Relaxed structures: P42/mnm Ti2N(210) on P4/nmm PrOI(001)

3 cells of Ti2N(210) on 6 of PrOI(001), with [001] along [120]; the film is strained by +3.4% and −2.3% in the plane and −0.2% along its normal. The learned potential PET-MAD placed the film on the substrate, for up to three pairs of terminations. DFT then relaxed up to 6 Å on each side of the interface, with the rest of the substrate held and the rest of the film rigid, and the same atoms of each slab alone.

The interface (24 I, 36 N, 24 O, 24 Pr and 72 Ti atoms), relaxed in r2SCAN+rVV10:
180
Lattice="4.1046 8.2093 0 -8.2093 8.2093 0 0 0 43.2" pbc="T T F"
I -2.05 4.103 6.699
I -6.155 8.208 6.699
I -2.05 8.208 6.699
I 2.054 8.208 6.699
I -6.155 12.312 6.699
I -2.05 12.312 6.699
Pr 0.004 2.047 8.636
Pr -4.101 6.152 8.636
Pr 0.004 6.151 8.636
Pr -4.101 10.256 8.636
Pr 0.004 10.256 8.636
Pr -4.101 14.361 8.636
O -2.049 2.049 9.844
O -4.1 4.103 9.845
O 0.004 4.103 9.845
O -6.154 6.154 9.844
O -2.05 6.154 9.844
O 2.055 6.154 9.844
O -8.205 8.208 9.845
O -4.1 8.208 9.845
O 0.004 8.208 9.845
O -6.154 10.258 9.844
O -2.05 10.258 9.844
O -4.1 12.313 9.845
Pr -2.052 4.105 11.061
Pr 2.052 4.105 11.061
Pr -6.157 8.209 11.061
Pr -2.052 8.209 11.061
Pr 2.052 8.209 11.061
Pr -2.052 12.314 11.061
I 0 2.052 12.94
I -4.105 6.157 12.94
I 0 6.157 12.94
I -4.105 10.262 12.94
I 0 10.262 12.94
I -4.105 14.366 12.94
I -2.052 4.105 16.062
I 2.052 4.105 16.062
I -6.157 8.209 16.062
I -2.052 8.209 16.062
I 2.052 8.209 16.062
I -2.052 12.314 16.062
Pr 0 2.052 17.94
Pr -4.105 6.157 17.94
Pr 0 6.157 17.94
Pr -4.105 10.262 17.94
Pr 0 10.262 17.94
Pr -4.105 14.366 17.94
O -4.102 4.11 19.127
O 0.002 4.113 19.119
O -6.15 6.154 19.103
O 2.035 6.16 19.113
O -8.208 8.208 19.106
O -4.091 8.21 19.148
O -0.006 8.207 19.147
O -6.138 10.254 19.119
O -2.052 10.264 19.15
O 2.044 10.261 19.109
O -4.099 12.298 19.112
O -2.044 6.168 19.152
Pr -2.054 4.096 20.284
Pr -6.16 8.19 20.285
Pr -2.038 8.23 20.326
Pr 2.05 8.21 20.34
Pr -6.145 12.322 20.264
Pr -2.051 12.321 20.325
I 0.008 2.07 21.941
I -4.123 14.296 21.995
I -4.038 6.194 22.121
I -0.018 10.335 22.194
I -0.001 6.132 22.28
I -4.122 10.263 22.295
Ti -0.843 1.211 24.544
Ti 0.546 3.869 24.45
Ti 1.975 6.703 24.454
Ti -5.109 5.501 24.638
Ti -3.754 8.184 24.563
Ti -2.286 10.981 24.563
N -5.802 12.885 24.646
N -7.141 10.128 24.781
N -4.414 15.666 24.767
Ti -2.348 3.852 25.026
Ti -0.996 6.61 25.012
Ti 0.428 9.338 24.96
Ti -3.876 13.59 25.108
Ti -6.638 8.115 25.198
Ti -5.269 10.869 25.179
N -3.499 9.854 25.726
N -4.876 7.112 25.828
N -2.147 12.58 25.807
Ti -1.821 8.865 26.544
Ti -3.184 6.119 26.594
Ti -0.464 11.588 26.621
Ti 2.035 4.918 26.716
Ti 0.663 2.196 26.774
Ti 3.401 7.632 26.782
N -2.665 4.068 26.977
N -1.295 6.813 26.969
N 0.07 9.542 26.954
Ti -4.606 8.713 27.148
Ti -3.258 11.446 27.137
Ti -1.898 14.183 27.166
Ti -0.776 4.768 27.288
Ti 0.591 7.514 27.278
Ti 1.955 10.233 27.294
N -0.47 1.059 28.075
N 0.904 3.81 28.061
N 2.26 6.521 28.065
Ti -6.974 8.289 28.745
Ti -5.607 11.024 28.738
Ti -4.245 13.758 28.756
Ti -3.158 4.362 28.937
Ti -1.79 7.107 28.929
Ti -0.425 9.84 28.927
N -5.098 8.992 29.14
N -3.731 11.726 29.138
N -2.37 14.466 29.153
Ti -0.2 2.661 29.372
Ti 1.163 5.397 29.363
Ti 2.527 8.133 29.369
Ti -4.606 6.965 29.604
Ti -3.238 9.702 29.604
Ti -1.87 12.438 29.604
N -2.906 5.977 30.254
N -1.538 8.713 30.254
N -0.17 11.45 30.254
Ti -1.203 4.987 30.901
Ti 0.165 7.723 30.901
Ti 1.533 10.46 30.901
Ti -5.663 9.316 31.111
Ti -4.295 12.052 31.111
Ti -2.927 14.789 31.111
N -0.715 2.966 31.355
N 0.653 5.703 31.355
N 2.021 8.439 31.355
Ti -4.036 4.857 31.578
Ti -2.668 7.594 31.578
Ti -1.3 10.33 31.578
Ti -0.213 0.931 31.731
Ti 1.156 3.667 31.731
Ti 2.524 6.404 31.731
N -6.728 8.165 32.412
N -5.359 10.901 32.412
N -3.991 13.638 32.412
Ti -5.048 7.187 33.2
Ti -3.68 9.923 33.2
Ti -2.312 12.659 33.2
Ti -1.169 3.215 33.338
Ti 0.2 5.951 33.338
Ti 1.568 8.688 33.338
N -4.521 5.133 33.592
N -3.152 7.87 33.592
N -1.784 10.606 33.592
Ti -6.513 9.803 33.712
Ti -5.144 12.539 33.712
Ti -3.776 15.276 33.712
Ti -2.583 5.79 33.82
Ti -1.215 8.526 33.82
Ti 0.154 11.263 33.82
N -0.94 4.822 34.696
N 0.429 7.558 34.696
N 1.797 10.295 34.696
Ti -0.564 1.112 35.326
Ti 0.805 3.849 35.326
Ti 2.173 6.585 35.326
Ti -4.681 5.241 35.663
Ti -3.313 7.977 35.663
Ti -1.945 10.714 35.663
N -6.867 10.028 35.816
N -5.499 12.764 35.816
N -4.131 15.5 35.816
Ti -2.105 3.713 35.869
Ti -0.737 6.45 35.869
Ti -6.401 8.039 35.913
Ti 0.631 9.186 35.869
Ti -5.033 10.775 35.913
Ti -3.665 13.511 35.913
N -4.828 7.028 36.331
N -3.459 9.764 36.331
N -2.091 12.501 36.331

The strained slab of P42/mnm Ti2N(210) alone (36 N and 72 Ti atoms), relaxed in r2SCAN+rVV10:
108
Lattice="4.1046 8.2093 0 -8.2093 8.2093 0 0 0 25.6" pbc="T T F"
Ti -0.693 1.204 6.886
Ti 0.675 3.941 6.886
Ti 2.043 6.677 6.886
Ti -4.933 5.504 6.962
Ti -3.565 8.24 6.962
N -7.035 10.156 6.967
Ti -2.197 10.976 6.962
N -5.667 12.893 6.967
N -4.299 15.629 6.967
Ti -2.189 3.903 7.306
Ti -0.82 6.64 7.306
Ti 0.548 9.376 7.306
Ti -6.488 8.12 7.403
Ti -5.12 10.856 7.403
Ti -3.752 13.593 7.403
N -4.739 7.136 8.126
N -3.371 9.873 8.126
N -2.003 12.609 8.126
Ti -3.041 6.143 8.923
Ti -1.673 8.879 8.923
Ti -0.305 11.616 8.923
Ti 0.858 2.161 9.073
Ti 2.226 4.898 9.073
Ti 3.594 7.634 9.073
N -2.498 4.085 9.28
N -1.129 6.821 9.28
N 0.239 9.558 9.28
Ti -5.857 5.994 9.473
Ti -4.489 8.731 9.473
Ti -3.121 11.467 9.473
Ti -1.977 2.043 9.589
Ti -0.609 4.78 9.589
Ti 0.76 7.516 9.589
N -0.301 1.06 10.385
N 1.067 3.796 10.386
N 2.435 6.533 10.385
Ti -6.823 8.296 11.091
Ti -5.455 11.032 11.091
Ti -4.087 13.769 11.091
Ti -2.993 4.372 11.254
Ti -1.625 7.109 11.254
Ti -0.257 9.845 11.254
N -4.939 8.996 11.475
N -3.571 11.733 11.475
N -2.203 14.469 11.475
Ti -0.047 2.669 11.685
Ti 1.321 5.406 11.685
Ti 2.689 8.142 11.685
Ti -4.445 6.971 11.927
Ti -3.076 9.708 11.927
Ti -1.708 12.444 11.927
N -2.745 5.983 12.577
N -1.377 8.719 12.577
N -0.008 11.456 12.577
Ti -1.042 4.993 13.224
Ti 0.326 7.729 13.224
Ti 1.695 10.466 13.224
Ti -5.502 9.322 13.434
Ti -4.134 12.058 13.434
Ti -2.766 14.795 13.434
N -0.554 2.972 13.678
N 0.814 5.708 13.678
N 2.183 8.445 13.678
Ti -3.875 4.863 13.901
Ti -2.506 7.6 13.901
Ti -1.138 10.336 13.901
Ti -0.051 0.937 14.054
Ti 1.317 3.673 14.054
Ti 2.685 6.41 14.054
N -6.566 8.171 14.735
N -5.198 10.907 14.735
N -3.83 13.644 14.735
Ti -4.887 7.192 15.523
Ti -3.519 9.929 15.523
Ti -2.151 12.665 15.523
Ti -1.007 3.221 15.661
Ti 0.361 5.957 15.661
Ti 1.729 8.694 15.661
N -4.359 5.139 15.914
N -2.991 7.876 15.914
N -1.623 10.612 15.914
Ti -6.351 9.809 16.035
Ti -4.983 12.545 16.035
Ti -3.615 15.281 16.035
Ti -2.422 5.796 16.143
Ti -1.053 8.532 16.143
Ti 0.315 11.269 16.143
N -0.778 4.828 17.018
N 0.59 7.564 17.018
N 1.958 10.3 17.018
Ti -0.402 1.118 17.649
Ti 0.966 3.855 17.649
Ti 2.334 6.591 17.649
Ti -4.52 5.247 17.986
Ti -3.152 7.983 17.986
Ti -1.784 10.72 17.986
N -6.706 10.034 18.139
N -5.338 12.77 18.139
N -3.97 15.506 18.139
Ti -1.944 3.719 18.191
Ti -0.575 6.456 18.191
Ti -6.24 8.045 18.236
Ti 0.793 9.192 18.191
Ti -4.872 10.781 18.236
Ti -3.504 13.517 18.236
N -4.667 7.034 18.654
N -3.298 9.77 18.654
N -1.93 12.507 18.654

The interface (24 I, 36 N, 24 O, 24 Pr and 72 Ti atoms), relaxed in r2SCAN+rVV10:
180
Lattice="4.1046 8.2093 0 -8.2093 8.2093 0 0 0 43.2" pbc="T T F"
I -2.05 4.103 6.797
I -6.155 8.208 6.797
I -2.05 8.208 6.797
I 2.054 8.208 6.797
I -6.155 12.312 6.797
I -2.05 12.312 6.797
Pr 0.004 2.047 8.734
Pr -4.101 6.152 8.734
Pr 0.004 6.151 8.734
Pr -4.101 10.256 8.734
Pr 0.004 10.256 8.734
Pr -4.101 14.361 8.734
O -2.049 2.049 9.941
O -4.1 4.103 9.942
O 0.004 4.103 9.942
O -6.154 6.154 9.941
O -2.05 6.154 9.941
O 2.055 6.154 9.941
O -8.205 8.208 9.942
O -4.1 8.208 9.942
O 0.004 8.208 9.942
O -6.154 10.258 9.941
O -2.05 10.258 9.941
O -4.1 12.313 9.942
Pr -2.052 4.105 11.159
Pr 2.052 4.105 11.159
Pr -6.157 8.209 11.159
Pr -2.052 8.209 11.159
Pr 2.052 8.209 11.159
Pr -2.052 12.314 11.159
I 0 2.052 13.038
I -4.105 6.157 13.038
I 0 6.157 13.038
I -4.105 10.262 13.038
I 0 10.262 13.038
I -4.105 14.366 13.038
I -2.052 4.105 16.159
I 2.052 4.105 16.159
I -6.157 8.209 16.159
I -2.052 8.209 16.159
I 2.052 8.209 16.159
I -2.052 12.314 16.159
Pr 0 2.052 18.038
Pr -4.105 6.157 18.038
Pr 0 6.157 18.038
Pr -4.105 10.262 18.038
Pr 0 10.262 18.038
Pr -4.105 14.366 18.038
O -2.052 2.054 19.21
O -4.107 4.113 19.233
O 0.006 4.096 19.199
O -6.153 6.153 19.242
O -2.066 6.162 19.204
O 2.056 6.154 19.18
O -8.204 8.208 19.207
O -0.004 8.22 19.193
O -6.142 10.254 19.235
O -2.058 10.27 19.243
O -4.096 12.302 19.237
O -4.106 8.209 19.252
Pr -2.052 4.113 20.375
Pr -6.159 8.197 20.403
Pr -2.042 8.216 20.405
Pr 2.045 8.201 20.37
Pr -6.149 12.324 20.377
Pr -2.049 12.312 20.447
I -0.011 6.175 22.095
I 0.037 2.035 22.199
I -4.161 14.346 22.21
I 0 10.276 22.292
I -4.051 6.172 22.368
I -4.023 10.22 22.523
N -1.851 2.216 24.986
N -0.474 4.923 25.042
N 0.914 7.673 24.99
Ti 2.452 6.574 25.145
Ti -0.31 1.117 25.171
Ti 1.071 3.832 25.181
Ti -4.631 5.469 25.186
Ti -3.271 8.175 25.173
Ti -1.846 10.983 25.15
N -5.305 12.798 25.232
N -6.672 10.057 25.283
N -3.929 15.557 25.278
Ti -2.053 4.015 25.52
Ti -0.678 6.756 25.478
Ti 0.678 9.496 25.466
Ti -4.781 10.797 25.73
Ti -3.376 13.522 25.678
Ti -6.147 8.052 25.755
N -3.05 9.847 26.306
N -4.416 7.099 26.397
N -1.677 12.569 26.394
Ti -2.77 6.166 27.249
Ti -1.42 8.91 27.222
Ti -0.033 11.633 27.255
Ti -6.984 10.319 27.374
Ti -5.605 13.043 27.359
Ti -4.25 15.777 27.381
N -2.181 4.079 27.513
N -0.813 6.821 27.487
N 0.55 9.553 27.479
Ti -5.539 5.964 27.743
Ti -4.158 8.711 27.737
Ti -2.805 11.433 27.728
Ti -1.643 2.015 27.815
Ti -0.265 4.76 27.786
Ti 1.1 7.506 27.788
N 0.032 1.031 28.657
N 1.403 3.773 28.654
N 2.768 6.5 28.652
Ti -6.479 8.264 29.34
Ti -5.111 11.001 29.344
Ti -3.746 13.734 29.35
Ti -2.653 4.35 29.5
Ti -1.281 7.082 29.489
Ti 0.082 9.813 29.49
N -5.973 6.229 29.734
N -4.602 8.964 29.73
N -3.233 11.7 29.729
Ti 0.339 2.618 29.968
Ti 1.707 5.355 29.968
Ti 3.075 8.091 29.968
Ti -4.123 6.949 30.175
Ti -2.755 9.685 30.175
Ti -1.386 12.422 30.175
N -2.423 5.961 30.825
N -1.055 8.697 30.825
N 0.314 11.434 30.825
Ti -2.088 2.234 31.472
Ti -0.72 4.97 31.472
Ti 0.648 7.707 31.472
Ti -6.548 6.563 31.682
Ti -5.18 9.299 31.682
Ti -3.812 12.036 31.682
N -0.242 2.95 31.92
N 1.126 5.687 31.92
N 2.495 8.423 31.92
Ti -3.546 4.835 32.138
Ti -2.178 7.571 32.138
Ti -0.81 10.308 32.138
Ti 0.263 0.916 32.309
Ti 1.631 3.652 32.309
Ti 2.999 6.389 32.309
N -6.247 8.15 32.98
N -4.879 10.886 32.98
N -3.51 13.623 32.98
Ti -4.577 7.163 33.816
Ti -3.209 9.9 33.816
Ti -1.841 12.636 33.816
Ti -0.687 3.2 33.924
Ti 0.681 5.936 33.924
Ti 2.049 8.673 33.924
N -4.048 5.113 34.11
N -2.68 7.849 34.11
N -1.311 10.586 34.11
Ti -6.037 9.79 34.275
Ti -4.669 12.527 34.275
Ti -3.301 15.263 34.275
Ti -2.133 5.788 34.423
Ti -0.765 8.524 34.423
Ti 0.603 11.261 34.423
N -1.832 2.081 35.284
N -0.464 4.817 35.284
N 0.904 7.554 35.284
Ti -0.054 1.089 35.91
Ti 1.314 3.825 35.91
Ti 2.682 6.561 35.91
Ti -4.255 5.242 36.138
Ti -2.887 7.978 36.138
Ti -1.519 10.715 36.138
Ti -5.836 7.986 36.439
N -6.33 9.981 36.379
Ti -4.468 10.722 36.439
N -4.962 12.717 36.379
Ti -3.099 13.459 36.439
N -3.594 15.454 36.379
Ti -1.646 3.723 36.451
Ti -0.278 6.459 36.451
Ti 1.091 9.195 36.451

The strained slab of P42/mnm Ti2N(210) alone (36 N and 72 Ti atoms), relaxed in r2SCAN+rVV10:
108
Lattice="4.1046 8.2093 0 -8.2093 8.2093 0 0 0 25.6" pbc="T T F"
N -1.761 2.162 6.75
N -0.393 4.898 6.75
N 0.975 7.635 6.75
Ti -0.195 1.134 7.078
Ti 1.173 3.87 7.078
Ti 2.542 6.607 7.078
Ti -4.49 5.463 7.207
Ti -3.122 8.2 7.207
N -6.565 10.092 7.18
Ti -1.754 10.936 7.207
N -5.196 12.829 7.18
N -3.828 15.565 7.18
Ti -1.889 3.935 7.404
Ti -0.521 6.671 7.404
Ti 0.848 9.408 7.404
Ti -6.026 8.065 7.66
Ti -4.658 10.802 7.66
Ti -3.29 13.538 7.66
N -4.305 7.102 8.375
N -2.937 9.838 8.376
N -1.569 12.575 8.376
Ti -2.647 6.128 9.216
Ti -1.279 8.865 9.216
Ti 0.089 11.601 9.216
Ti -6.905 10.324 9.311
Ti -5.536 13.061 9.311
Ti -4.168 15.797 9.311
N -2.079 4.056 9.451
N -0.71 6.792 9.451
N 0.658 9.529 9.451
Ti -5.434 5.964 9.717
Ti -4.066 8.7 9.717
Ti -2.697 11.437 9.717
Ti -1.555 2.01 9.842
Ti -0.187 4.746 9.842
Ti 1.181 7.483 9.842
N 0.132 1.025 10.611
N 1.5 3.762 10.611
N 2.868 6.498 10.611
Ti -6.393 8.262 11.309
Ti -5.025 10.999 11.309
Ti -3.656 13.735 11.309
Ti -2.564 4.338 11.47
Ti -1.196 7.075 11.47
Ti 0.172 9.811 11.47
N -5.882 6.227 11.707
N -4.514 8.963 11.707
N -3.146 11.7 11.707
Ti 0.432 2.612 11.942
Ti 1.8 5.349 11.942
Ti 3.168 8.085 11.942
Ti -4.03 6.943 12.149
Ti -2.661 9.679 12.149
Ti -1.293 12.416 12.149
N -2.33 5.955 12.799
N -0.961 8.691 12.799
N 0.407 11.428 12.799
Ti -1.995 2.228 13.446
Ti -0.627 4.964 13.446
Ti 0.742 7.701 13.446
Ti -6.455 6.557 13.655
Ti -5.087 9.293 13.655
Ti -3.719 12.03 13.655
N -0.148 2.944 13.894
N 1.22 5.681 13.894
N 2.588 8.417 13.894
Ti -3.453 4.829 14.112
Ti -2.085 7.565 14.112
Ti -0.717 10.302 14.112
Ti 0.356 0.91 14.283
Ti 1.724 3.647 14.283
Ti 3.092 6.383 14.283
N -6.154 8.144 14.953
N -4.785 10.88 14.953
N -3.417 13.617 14.953
Ti -4.484 7.157 15.789
Ti -3.116 9.894 15.789
Ti -1.747 12.63 15.789
Ti -0.594 3.194 15.897
Ti 0.774 5.931 15.897
Ti 2.142 8.667 15.897
N -3.954 5.107 16.084
N -2.586 7.844 16.084
N -1.218 10.58 16.084
Ti -5.944 9.784 16.249
Ti -4.576 12.521 16.249
Ti -3.208 15.257 16.249
Ti -2.04 5.782 16.396
Ti -0.672 8.519 16.396
Ti 0.697 11.255 16.396
N -1.739 2.075 17.257
N -0.37 4.811 17.257
N 0.998 7.548 17.257
Ti 0.039 1.083 17.883
Ti 1.407 3.819 17.883
Ti 2.775 6.555 17.883
Ti -4.162 5.236 18.112
Ti -2.794 7.973 18.112
Ti -1.425 10.709 18.112
Ti -1.553 3.717 18.425
Ti -0.184 6.453 18.425
Ti -5.743 7.98 18.412
Ti 1.184 9.19 18.425
N -6.237 9.975 18.352
Ti -4.374 10.716 18.412
N -4.869 12.712 18.352
Ti -3.006 13.453 18.412
N -3.501 15.448 18.352
